Relaxed structures: Pnma Cr3C2(001) on Fd-3m C(100)

2 cells of Cr3C2(001) on 5 of C(100), with [100] along [01-3]; the film is strained by +3.6% and +0.9% in the plane and −1.7% along its normal. The learned potential PET-MAD placed the film on the substrate, for up to three pairs of terminations. DFT then relaxed up to 6 Å on each side of the interface, with the rest of the substrate held and the rest of the film rigid, and the same atoms of each slab alone.

The strained slab of Pnma Cr3C2(001) alone (16 C and 24 Cr atoms), relaxed in r2SCAN+rVV10:
40
Lattice="2.5165 5.0329 0 -5.0329 2.5165 0 0 0 23.04" pbc="T T F"
Cr -0.239 5.302 6.767
Cr -2.755 6.56 6.767
Cr 0.071 2.776 6.938
Cr -2.446 4.034 6.938
C -0.896 0.841 7.158
C -3.413 2.099 7.158
C -0.927 3.927 8.156
C -3.443 5.185 8.156
Cr -1.832 2.115 8.378
Cr -4.348 3.374 8.378
Cr 0.952 4.537 8.736
Cr -1.565 5.795 8.736
C -0.499 1.636 9.937
C -3.015 2.894 9.937
Cr -1.053 3.673 10.195
Cr -3.57 4.931 10.195
Cr -2.31 1.16 10.68
Cr -4.826 2.418 10.68
C 0.766 4.165 10.916
C -1.75 5.424 10.916
Cr -0.319 1.997 12.102
Cr -2.835 3.255 12.102
Cr -0.6 4.579 12.452
Cr -3.116 5.837 12.452
C -2.191 1.397 12.697
C -4.708 2.656 12.697
C 0.404 3.44 13.783
C -2.112 4.698 13.783
Cr 1.324 5.277 14.052
Cr -1.192 6.535 14.052
Cr -1.493 2.793 14.186
Cr -4.009 4.052 14.186
C -0.099 5.58 15.631
C -2.616 6.838 15.631
Cr 0.472 3.572 15.765
Cr -2.045 4.83 15.765
Cr -0.716 1.197 16.089
Cr -3.232 2.455 16.089
C -1.356 3.061 16.269
C -3.872 4.319 16.269

The interface (96 C, 24 Cr and 10 H atoms), relaxed in r2SCAN+rVV10:
130
Lattice="2.5165 5.0329 0 -5.0329 2.5165 0 0 0 38.4" pbc="T T F"
H -0.246 1.26 6.568
H -2.762 3.776 6.568
H -0.246 3.776 6.568
H -2.762 6.292 6.568
H -0.246 6.293 6.568
H -1.362 1.256 7.333
H -3.878 3.772 7.333
H -1.362 3.772 7.333
H 1.154 3.772 7.333
H -1.362 6.288 7.333
C -2.368 1.259 7.585
C 0.148 1.259 7.585
C -2.368 3.776 7.585
C 0.148 3.776 7.585
C -2.368 6.292 7.585
C -2.522 2.517 8.42
C -0.005 2.517 8.42
C -2.522 5.034 8.42
C -0.005 5.033 8.42
C 2.511 5.034 8.42
C -3.776 2.517 9.319
C -1.26 2.517 9.319
C 1.256 2.517 9.319
C -1.26 5.033 9.319
C 1.256 5.033 9.319
C -1.258 1.258 10.203
C -3.774 3.774 10.203
C -1.258 3.775 10.203
C 1.259 3.775 10.203
C -1.258 6.291 10.203
C -2.517 1.258 11.091
C 0 1.258 11.091
C -2.517 3.774 11.091
C 0 3.774 11.091
C -2.517 6.291 11.091
C 0 0 11.976
C -2.517 2.517 11.976
C 0 2.517 11.976
C -2.517 5.033 11.976
C 0 5.033 11.976
C -3.775 2.517 12.866
C -1.258 2.517 12.866
C 1.258 2.517 12.866
C -1.258 5.033 12.866
C 1.258 5.033 12.866
C -1.258 1.258 13.756
C -3.775 3.775 13.756
C -1.258 3.775 13.756
C 1.258 3.775 13.756
C -1.258 6.291 13.756
C -2.516 1.258 14.646
C 0 1.258 14.646
C -2.517 3.775 14.646
C 0 3.775 14.646
C -2.517 6.291 14.646
C 0 0 15.535
C -2.517 2.517 15.535
C 0 2.517 15.535
C -2.517 5.033 15.535
C 0 5.033 15.535
C -3.775 2.517 16.425
C -1.258 2.517 16.425
C 1.258 2.517 16.425
C -1.258 5.033 16.425
C 1.258 5.033 16.425
C -1.26 1.263 17.319
C -3.776 3.774 17.302
C -1.256 3.766 17.316
C 1.258 3.781 17.316
C -1.256 6.29 17.316
C 0.006 1.281 18.197
C -2.525 3.75 18.185
C 0.004 3.781 18.227
C -2.516 6.295 18.19
C -0.002 6.283 18.228
C -2.515 4.99 19.028
C 0.005 0.053 19.064
C -2.533 2.493 19.113
C 0.015 2.537 19.117
C -0.004 5.029 19.143
C -3.815 2.513 20.029
C -1.264 2.527 20.002
C -3.711 5.018 19.992
C -1.331 5.019 19.984
C 1.303 5.049 20.005
C 1.741 3.763 20.741
C -1.346 3.782 20.849
C -1.714 6.259 20.803
C -1.24 1.303 20.885
C -3.717 3.765 20.871
C -1.973 1.475 22.126
C -0.678 3.929 22.132
Cr 0.118 1.906 22.351
Cr 1.22 4.472 22.476
Cr -2.494 3.337 22.758
Cr -1.175 5.872 22.838
C -4.504 2.707 23.202
C -3.237 5.246 23.183
Cr -1.604 1.326 24.337
Cr -0.366 3.821 24.327
Cr -4.058 4.077 24.644
Cr -2.808 6.597 24.662
C -2.219 3.171 24.847
C -0.938 5.681 24.892
C -0.221 0.601 25.948
C 1.03 3.11 25.945
Cr -3.388 2.188 26.202
Cr -2.139 4.693 26.198
Cr -0.823 2.471 26.461
Cr 0.438 4.989 26.457
C -2.975 3.551 27.72
C -1.717 6.067 27.72
Cr -0.015 0.497 27.946
Cr 1.243 3.014 27.946
Cr -2.456 1.717 28.434
Cr -1.198 4.234 28.434
C -0.446 2.284 28.703
C 0.813 4.8 28.703
Cr -3.374 3.751 29.868
Cr -2.116 6.268 29.868
Cr -0.925 0.953 30.308
Cr 0.334 3.47 30.308
C -2.738 1.858 30.449
C -1.48 4.375 30.449
C 0.349 1.887 31.479
C 1.607 4.404 31.479
Cr -1.623 2.874 31.71
Cr -0.365 5.39 31.71
Cr -4.109 2.539 31.857
Cr -2.851 5.056 31.857

The strained slab of Pnma Cr3C2(001) alone (16 C and 24 Cr atoms), relaxed in r2SCAN+rVV10:
40
Lattice="2.5165 5.0329 0 -5.0329 2.5165 0 0 0 23.04" pbc="T T F"
C -1.81 1.339 6.813
C -0.551 3.856 6.813
Cr 0.033 1.991 6.948
Cr 1.292 4.508 6.948
Cr -2.339 3.177 7.278
Cr -1.081 5.693 7.278
C -4.337 2.603 7.443
C -3.078 5.12 7.443
Cr -1.58 1.225 8.854
Cr -0.322 3.741 8.854
Cr -4.048 4.032 8.992
Cr -2.79 6.548 8.992
C -2.202 3.109 9.276
C -0.944 5.625 9.276
C -0.166 0.518 10.339
C 1.092 3.034 10.339
Cr -3.345 2.107 10.604
Cr -2.087 4.624 10.604
Cr -0.767 2.391 10.921
Cr 0.491 4.907 10.921
C -2.916 3.466 12.13
C -1.658 5.983 12.13
Cr 0.044 0.413 12.357
Cr 1.303 2.929 12.357
Cr -2.397 1.633 12.845
Cr -1.139 4.149 12.845
C -0.386 2.2 13.113
C 0.872 4.716 13.113
Cr -3.315 3.667 14.278
Cr -2.056 6.183 14.278
Cr -0.866 0.869 14.718
Cr 0.393 3.385 14.718
C -2.679 1.774 14.859
C -1.421 4.29 14.859
C 0.408 1.803 15.89
C 1.666 4.319 15.89
Cr -1.564 2.79 16.121
Cr -0.306 5.306 16.121
Cr -4.05 2.455 16.267
Cr -2.792 4.971 16.267
